Relaxed surfaces of ZrAlAu2 (Pmmn)

Miller indices refer to the conventional cell with roughly a = 4.7 Å, b = 6.6 Å, c = 4.7 Å. A slab's termination, or an adsorbate's site, needn't be the most stable one. Unless it was free, the lattice is the bulk crystal's, which may come from another functional.

A (001) slab (6 Al, 12 Au and 6 Zr atoms), relaxed in r2SCAN:
24
Lattice="4.661 0 0 0 6.6054 0 0 0 26.8598" pbc="T T F"
Au 1.165 0.024 7.394
Au 1.165 3.279 7.394
Al 3.496 4.954 7.626
Zr 3.496 1.651 7.734
Zr 1.165 4.954 9.651
Al 1.165 1.651 9.88
Au 3.496 3.304 10.064
Au 3.496 6.604 10.064
Au 1.165 3.341 12.06
Au 1.165 6.567 12.06
Al 3.496 4.954 12.298
Zr 3.496 1.651 12.4
Zr 1.165 4.954 14.459
Al 1.165 1.651 14.562
Au 3.496 0.038 14.8
Au 3.496 3.265 14.8
Au 1.165 0.001 16.796
Au 1.165 3.301 16.796
Al 3.496 4.954 16.98
Zr 3.496 1.651 17.209
Zr 1.165 4.954 19.126
Al 1.165 1.651 19.234
Au 3.496 3.327 19.465
Au 3.496 6.582 19.465

A (001) slab (6 Al, 12 Au and 6 Zr atoms), relaxed in r2SCAN:
24
Lattice="4.6885 0 0 0 6.6054 0 0 0 26.6524" pbc="T T F"
Au 3.532 0.025 7.359
Au 3.532 3.278 7.359
Zr 1.188 1.651 7.606
Al 1.184 4.954 7.569
Zr 3.524 4.954 9.629
Al 3.526 1.651 9.751
Au 1.179 0.026 9.951
Au 1.179 3.276 9.951
Au 3.523 0.008 11.976
Au 3.523 3.294 11.976
Al 1.175 4.954 12.157
Zr 1.178 1.651 12.316
Zr 3.51 4.954 14.336
Al 3.514 1.651 14.495
Au 1.165 3.311 14.676
Au 1.165 6.597 14.676
Au 3.509 3.329 16.702
Au 3.509 6.579 16.702
Al 1.163 4.954 16.901
Zr 1.165 1.651 17.023
Zr 3.5 4.954 19.046
Al 3.505 1.651 19.084
Au 1.156 3.328 19.293
Au 1.156 6.58 19.293

A (011) slab (12 Al, 24 Au and 12 Zr atoms), relaxed in r2SCAN with the first 20 atoms held:
48
Lattice="4.661 0 0 0 16.2004 0 0 0 26.5104" pbc="T T F"
Al 3.496 6.061 11.323
Al 3.496 14.161 11.323
Al 1.165 2.039 11.364
Al 1.165 10.14 11.364
Au 3.496 0.632 12.226
Au 3.496 8.732 12.226
Au 1.165 4.782 12.367
Au 1.165 12.882 12.367
Zr 3.496 3.342 13.199
Zr 3.496 11.442 13.199
Zr 1.165 7.472 13.312
Zr 1.165 15.572 13.312
Au 3.496 6.032 14.143
Au 3.496 14.132 14.143
Au 1.165 2.081 14.284
Au 1.165 10.182 14.284
Al 3.496 0.674 15.147
Al 3.496 8.774 15.147
Al 1.165 4.753 15.187
Al 1.165 12.853 15.187
Al 3.496 3.387 7.82
Au 3.496 6.009 7.792
Al 1.165 7.361 7.757
Au 1.165 2.126 8.559
Au 1.165 9.92 8.779
Au 3.496 14.164 8.821
Zr 1.165 4.833 9.215
Zr 3.496 8.459 9.28
Zr 3.496 0.762 9.369
Zr 1.165 12.761 9.559
Au 3.496 11.224 10.039
Au 1.165 15.618 10.272
Au 3.496 3.561 10.469
Au 1.165 7.306 10.556
Au 3.496 3.508 15.955
Au 1.165 7.253 16.042
Au 3.496 11.396 16.238
Au 1.165 15.791 16.471
Zr 3.496 14.254 16.951
Zr 1.165 10.052 17.141
Zr 1.165 2.355 17.23
Zr 3.496 5.981 17.295
Au 3.496 0.894 17.731
Au 1.165 12.851 17.689
Au 3.496 8.688 17.952
Au 1.165 4.805 18.718
Al 1.165 7.427 18.69
Al 3.496 3.453 18.754

A (021) slab (8 Al, 16 Au and 8 Zr atoms), relaxed in r2SCAN with the first 16 atoms held:
32
Lattice="4.661 0 0 0 11.4699 0 0 0 24.4215" pbc="T T F"
Al 1.165 1.93 10.2
Au 1.165 4.85 10.232
Zr 1.165 7.701 10.226
Au 1.165 10.58 10.239
Au 3.496 0.89 11.482
Zr 3.496 3.769 11.496
Au 3.496 6.62 11.49
Al 3.496 9.54 11.521
Zr 1.165 0.064 12.926
Au 1.165 2.943 12.939
Al 1.165 5.763 12.9
Au 1.165 8.683 12.932
Al 3.496 1.903 14.221
Au 3.496 4.723 14.182
Zr 3.496 7.602 14.196
Au 3.496 10.453 14.19
Au 1.165 6.595 7.701
Al 1.165 9.5 7.685
Au 1.165 0.837 7.766
Zr 1.165 3.736 7.77
Au 3.496 8.375 7.94
Au 3.496 2.521 8.533
Al 3.496 5.676 8.671
Zr 3.496 11.104 8.754
Zr 1.165 4.199 15.667
Al 1.165 9.627 15.75
Au 1.165 1.312 15.888
Au 1.165 6.928 16.481
Zr 3.496 0.097 16.652
Au 3.496 2.996 16.655
Al 3.496 5.803 16.736
Au 3.496 8.708 16.721
